Relaxed structures: F-43m CuBr(110) on R32 Ga7Te10(01-12)

6 cells of CuBr(110) on 1 of Ga7Te10(01-12), with [1-1-1] along [01-1-1]; the film is strained by +5.0% and +4.4% in the plane and −5.1% along its normal. The learned potential PET-MAD placed the film on the substrate, for up to three pairs of terminations. DFT then relaxed up to 6 Å on each side of the interface, with the rest of the substrate held and the rest of the film rigid, and the same atoms of each slab alone.

The interface (72 Br, 72 Cu, 56 Ga and 80 Te atoms), relaxed in r2SCAN+rVV10:
280
Lattice="10.2237 0 0 0 14.3833 0 0 0 64.8" pbc="T T F"
Te 0.302 5.993 6.8
Te 7.864 12.611 7.63
Ga 4.647 3.674 7.694
Ga 9.065 10.288 7.91
Te 8.714 2.454 8.041
Te 7.324 8.446 8.022
Te 1.292 10.125 8.297
Te 4.728 0.679 8.402
Ga 9.472 0.109 8.485
Ga 1.19 7.513 8.553
Te 3.774 7.214 9.14
Te 2.015 3.575 9.271
Ga 6.684 1.876 9.618
Te 4.523 11.44 9.771
Te 1.132 13.74 10.078
Ga 6.935 12.198 10.173
Ga 2.994 1.349 10.261
Te 6.25 4.316 10.444
Ga 8.119 8.37 10.484
Ga 3.726 4.992 10.613
Te 10.017 6.6 10.746
Ga 4.259 9.128 10.899
Te 8.829 10.8 11.424
Te 7.218 0.077 11.549
Ga 9.834 0.29 12.089
Te 9.843 2.925 12.14
Te 6.194 7.913 12.256
Te 2.182 9.566 12.534
Te 3.702 1.228 12.764
Ga 1.039 7.192 13.002
Te 3.054 5.436 13.16
Ga 1.985 3.023 13.393
Ga 7.157 10.139 13.383
Te 5.43 11.927 14.005
Te 0.318 13.109 14.005
Ga 8.876 3.023 14.618
Ga 3.703 10.139 14.627
Te 7.806 5.436 14.851
Ga 9.821 7.192 15.009
Te 7.158 1.228 15.246
Te 8.678 9.566 15.477
Te 4.666 7.913 15.755
Te 1.009 2.889 15.874
Ga 1.062 0.242 15.958
Te 3.673 0 16.452
Te 2.024 10.773 16.603
Te 4.481 4.233 16.995
Ga 6.587 9.157 17.088
Ga 6.927 4.984 17.333
Te 0.924 6.572 17.25
Ga 2.798 8.413 17.595
Ga 7.956 1.222 17.681
Ga 3.827 12.176 17.944
Te 9.83 13.764 18.026
Ga 4.167 1.965 18.188
Te 6.273 11.425 18.282
Te 8.73 3.581 18.673
Te 7.081 7.192 18.825
Ga 9.692 7.434 19.319
Te 9.745 10.081 19.402
Te 6.088 0.721 19.522
Te 2.076 2.375 19.8
Te 3.596 8.42 20.03
Ga 0.933 0 20.268
Te 2.948 12.628 20.426
Ga 7.051 2.947 20.649
Ga 1.878 10.214 20.659
Te 5.324 4.735 21.271
Te 0.212 5.918 21.271
Ga 3.597 2.947 21.893
Ga 8.77 10.214 21.884
Te 7.7 12.628 22.117
Ga 9.715 0 22.275
Te 7.052 8.42 22.512
Te 8.572 2.375 22.743
Te 4.56 0.721 23.02
Te 0.903 10.081 23.14
Ga 0.956 7.434 23.224
Te 3.567 7.192 23.718
Te 1.918 3.581 23.869
Te 4.375 11.425 24.261
Ga 6.481 1.965 24.354
Te 0.818 13.764 24.516
Ga 6.821 12.176 24.599
Ga 2.692 1.222 24.861
Ga 7.85 8.413 24.947
Ga 3.721 4.984 25.21
Te 9.724 6.572 25.292
Te 6.167 4.233 25.548
Ga 4.061 9.157 25.454
Te 8.624 10.773 25.939
Te 6.975 0 26.09
Ga 9.586 0.242 26.585
Te 9.639 2.889 26.668
Te 5.982 7.913 26.788
Te 1.97 9.566 27.066
Te 3.49 1.228 27.296
Ga 0.827 7.192 27.534
Te 2.842 5.436 27.692
Ga 1.772 3.023 27.925
Ga 6.945 10.139 27.915
Te 5.218 11.927 28.537
Te 0.106 13.109 28.537
Ga 8.664 3.023 29.149
Ga 3.491 10.139 29.159
Te 7.594 5.436 29.383
Ga 9.609 7.192 29.541
Te 6.946 1.228 29.778
Te 8.466 9.566 30.009
Te 4.483 7.877 30.173
Te 0.779 2.884 30.418
Ga 0.789 0.227 30.523
Te 3.418 0.041 31.026
Te 1.815 10.769 31.159
Te 4.231 4.166 31.48
Ga 6.314 9.2 31.556
Ga 6.664 5.004 31.834
Te 0.705 6.539 31.813
Ga 2.627 8.356 31.971
Ga 7.672 1.269 32.266
Ga 3.672 12.203 32.424
Te 9.512 13.698 32.566
Te 6.084 11.431 32.82
Ga 3.777 1.977 32.854
Ga 9.295 8.014 33.143
Te 8.451 3.66 33.259
Te 6.842 7.257 33.348
Te 5.843 0.851 34.185
Te 1.617 2.32 34.384
Te 3.394 8.283 34.401
Te 9.532 10.092 34.571
Ga 1.834 10.25 34.638
Ga 0.836 14.231 34.678
Ga 6.41 3.34 34.954
Te 2.903 12.596 34.996
Te 4.655 5.102 35.43
Cu 3.37 2.992 35.959
Br 9.812 13.718 36.774
Br 6.974 10.853 36.975
Br 0.576 6.237 37.064
Cu 5.331 3.566 37.359
Br 7.841 3.625 37.404
Br 4.273 1.347 37.535
Br 3.935 8.893 37.661
Cu 8.644 5.805 38.14
Cu 1.738 7.99 38.15
Cu 5.035 11.146 38.226
Cu 7.248 12.557 38.585
Cu 8.314 10.192 38.918
Cu 9.774 12.373 38.88
Cu 1.812 5.452 39.035
Br 0.975 2.935 39.096
Br 7.486 7.651 39.067
Br 0.489 9.97 39.062
Br 3.327 12.367 39.216
Cu 5.104 13.919 39.241
Br 7.298 0.422 39.285
Br 4.211 4.949 39.27
Cu 3.704 7.252 39.465
Cu 9.086 3.745 39.631
Cu 8.347 6.103 40.722
Cu 1.643 8.44 40.748
Cu 5.073 11.664 40.718
Cu 8.327 13.194 40.826
Cu 1.488 1.387 40.895
Br 0.534 13.452 41.011
Br 3.957 1.263 41.09
Cu 4.812 3.47 41.13
Br 0.597 6.244 41.108
Br 7.321 10.937 41.142
Br 7.335 3.867 41.197
Br 3.999 8.775 41.283
Cu 4.95 0.035 42.936
Br 7.424 0.135 42.938
Cu 8.358 2.433 42.936
Br 0.609 2.532 42.938
Cu 1.542 4.83 42.936
Br 4.016 4.929 42.938
Cu 4.95 7.227 42.936
Br 7.424 7.327 42.938
Cu 8.358 9.624 42.936
Br 0.609 9.724 42.938
Cu 1.542 12.022 42.936
Br 4.016 12.121 42.938
Cu 1.542 1.234 44.822
Br 4.016 1.334 44.824
Cu 4.95 3.631 44.822
Br 7.424 3.731 44.824
Cu 8.358 6.028 44.822
Br 0.609 6.128 44.824
Cu 1.542 8.426 44.822
Br 4.016 8.525 44.824
Cu 4.95 10.823 44.822
Br 7.424 10.922 44.824
Cu 8.358 13.22 44.822
Br 0.609 13.32 44.824
Cu 4.95 0.035 46.708
Br 7.424 0.135 46.71
Cu 8.358 2.433 46.708
Br 0.609 2.532 46.71
Cu 1.542 4.83 46.708
Br 4.016 4.929 46.71
Cu 4.95 7.227 46.708
Br 7.424 7.327 46.71
Cu 8.358 9.624 46.708
Br 0.609 9.724 46.71
Cu 1.542 12.022 46.708
Br 4.016 12.121 46.71
Cu 1.542 1.234 48.594
Br 4.016 1.334 48.596
Cu 4.95 3.631 48.594
Br 7.424 3.731 48.596
Cu 8.358 6.028 48.594
Br 0.609 6.128 48.596
Cu 1.542 8.426 48.594
Br 4.016 8.525 48.596
Cu 4.95 10.823 48.594
Br 7.424 10.922 48.596
Cu 8.358 13.22 48.594
Br 0.609 13.32 48.596
Cu 4.95 0.035 50.48
Br 7.424 0.135 50.482
Cu 8.358 2.433 50.48
Br 0.609 2.532 50.482
Cu 1.542 4.83 50.48
Br 4.016 4.929 50.482
Cu 4.95 7.227 50.48
Br 7.424 7.327 50.482
Cu 8.358 9.624 50.48
Br 0.609 9.724 50.482
Cu 1.542 12.022 50.48
Br 4.016 12.121 50.482
Cu 1.542 1.234 52.366
Br 4.016 1.334 52.368
Cu 4.95 3.631 52.366
Br 7.424 3.731 52.368
Cu 8.358 6.028 52.366
Br 0.609 6.128 52.368
Cu 1.542 8.426 52.366
Br 4.016 8.525 52.368
Cu 4.95 10.823 52.366
Br 7.424 10.922 52.368
Cu 8.358 13.22 52.366
Br 0.609 13.32 52.368
Br 7.374 0.252 54.138
Br 0.558 2.649 54.138
Br 3.966 5.046 54.138
Br 7.374 7.444 54.138
Br 0.558 9.841 54.138
Br 3.966 12.238 54.138
Cu 4.859 0.093 54.493
Cu 8.267 2.49 54.493
Cu 1.451 4.888 54.493
Cu 4.859 7.285 54.493
Cu 8.267 9.682 54.493
Cu 1.451 12.079 54.493
Br 4.18 1.785 56.102
Br 7.587 4.182 56.102
Br 0.772 6.579 56.102
Br 4.18 8.976 56.102
Br 7.587 11.374 56.102
Br 0.772 13.771 56.102
Cu 1.822 2.095 56.182
Cu 5.23 4.492 56.182
Cu 8.638 6.889 56.182
Cu 1.822 9.286 56.182
Cu 5.23 11.684 56.182
Cu 8.638 14.081 56.182
Cu 8.465 2.117 57.037
Cu 1.65 4.514 57.037
Cu 5.058 6.911 57.037
Cu 8.465 9.308 57.037
Cu 1.65 11.706 57.037
Cu 5.058 14.103 57.037
Br 7.222 0.314 58.004
Br 0.406 2.711 58.004
Br 3.814 5.109 58.004
Br 7.222 7.506 58.004
Br 0.406 9.903 58.004
Br 3.814 12.3 58.004

The strained slab of F-43m CuBr(110) alone (72 Br and 72 Cu atoms), relaxed in r2SCAN+rVV10:
144
Lattice="10.2237 0 0 0 14.3833 0 0 0 34.56" pbc="T T F"
Br 3.831 1.589 6.931
Br 7.237 3.984 6.929
Br 0.42 6.378 6.923
Br 3.825 8.774 6.924
Br 7.231 11.175 6.928
Br 0.42 13.571 6.931
Cu 1.667 0.997 7.889
Cu 5.073 3.401 7.883
Cu 8.479 5.796 7.884
Cu 1.665 8.187 7.889
Cu 5.069 10.583 7.89
Cu 8.482 12.977 7.886
Br 7.584 0.64 8.837
Cu 5.235 0.99 8.769
Br 0.77 3.043 8.842
Cu 8.643 3.388 8.769
Br 4.176 5.443 8.841
Cu 1.823 5.776 8.765
Br 7.582 7.84 8.842
Cu 5.229 8.171 8.764
Br 0.763 10.229 8.842
Cu 8.633 10.554 8.761
Br 4.171 12.627 8.842
Cu 1.821 12.968 8.77
Cu 1.446 1.339 10.436
Cu 4.855 3.737 10.435
Cu 8.266 6.135 10.436
Cu 1.448 8.533 10.437
Cu 4.856 10.931 10.439
Cu 8.258 13.328 10.436
Br 3.958 1.499 10.802
Br 7.366 3.898 10.803
Br 0.551 6.296 10.802
Br 3.96 8.693 10.803
Br 7.367 11.089 10.801
Br 0.548 13.485 10.803
Cu 4.945 0.078 12.568
Br 7.42 0.178 12.571
Cu 8.353 2.476 12.568
Br 0.604 2.575 12.571
Cu 1.537 4.873 12.568
Br 4.012 4.972 12.571
Cu 4.945 7.27 12.568
Br 7.42 7.37 12.571
Cu 8.353 9.667 12.568
Br 0.604 9.767 12.571
Cu 1.537 12.065 12.568
Br 4.012 12.164 12.571
Cu 1.537 1.277 14.454
Br 4.012 1.377 14.457
Cu 4.945 3.674 14.454
Br 7.42 3.774 14.457
Cu 8.353 6.071 14.454
Br 0.604 6.171 14.457
Cu 1.537 8.469 14.454
Br 4.012 8.568 14.457
Cu 4.945 10.866 14.454
Br 7.42 10.965 14.457
Cu 8.353 13.263 14.454
Br 0.604 13.363 14.457
Cu 4.945 0.078 16.34
Br 7.42 0.178 16.343
Cu 8.353 2.476 16.34
Br 0.604 2.575 16.343
Cu 1.537 4.873 16.34
Br 4.012 4.972 16.343
Cu 4.945 7.27 16.34
Br 7.42 7.37 16.343
Cu 8.353 9.667 16.34
Br 0.604 9.767 16.343
Cu 1.537 12.065 16.34
Br 4.012 12.164 16.343
Cu 1.537 1.277 18.227
Br 4.012 1.377 18.229
Cu 4.945 3.674 18.227
Br 7.42 3.774 18.229
Cu 8.353 6.071 18.227
Br 0.604 6.171 18.229
Cu 1.537 8.469 18.227
Br 4.012 8.568 18.229
Cu 4.945 10.866 18.227
Br 7.42 10.965 18.229
Cu 8.353 13.263 18.227
Br 0.604 13.363 18.229
Cu 4.945 0.078 20.113
Br 7.42 0.178 20.115
Cu 8.353 2.476 20.113
Br 0.604 2.575 20.115
Cu 1.537 4.873 20.113
Br 4.012 4.972 20.115
Cu 4.945 7.27 20.113
Br 7.42 7.37 20.115
Cu 8.353 9.667 20.113
Br 0.604 9.767 20.115
Cu 1.537 12.065 20.113
Br 4.012 12.164 20.115
Cu 1.537 1.277 21.998
Br 4.012 1.377 22.001
Cu 4.945 3.674 21.998
Br 7.42 3.774 22.001
Cu 8.353 6.071 21.998
Br 0.604 6.171 22.001
Cu 1.537 8.469 21.998
Br 4.012 8.568 22.001
Cu 4.945 10.866 21.998
Br 7.42 10.965 22.001
Cu 8.353 13.263 21.998
Br 0.604 13.363 22.001
Br 7.369 0.295 23.771
Br 0.553 2.692 23.771
Br 3.961 5.089 23.771
Br 7.369 7.487 23.771
Br 0.553 9.884 23.771
Br 3.961 12.281 23.771
Cu 4.854 0.136 24.126
Cu 8.262 2.533 24.126
Cu 1.446 4.931 24.126
Cu 4.854 7.328 24.126
Cu 8.262 9.725 24.126
Cu 1.446 12.122 24.126
Br 4.175 1.828 25.735
Br 7.583 4.225 25.735
Br 0.767 6.622 25.735
Br 4.175 9.019 25.735
Br 7.583 11.417 25.735
Br 0.767 13.814 25.735
Cu 1.818 2.138 25.814
Cu 5.225 4.535 25.814
Cu 8.633 6.932 25.814
Cu 1.818 9.329 25.814
Cu 5.225 11.726 25.814
Cu 8.633 14.124 25.814
Cu 8.461 2.16 26.67
Cu 1.645 4.557 26.67
Cu 5.053 6.954 26.67
Cu 8.461 9.351 26.67
Cu 1.645 11.749 26.67
Cu 5.053 14.146 26.67
Br 7.217 0.357 27.637
Br 0.401 2.754 27.637
Br 3.809 5.152 27.637
Br 7.217 7.549 27.637
Br 0.401 9.946 27.637
Br 3.809 12.343 27.637
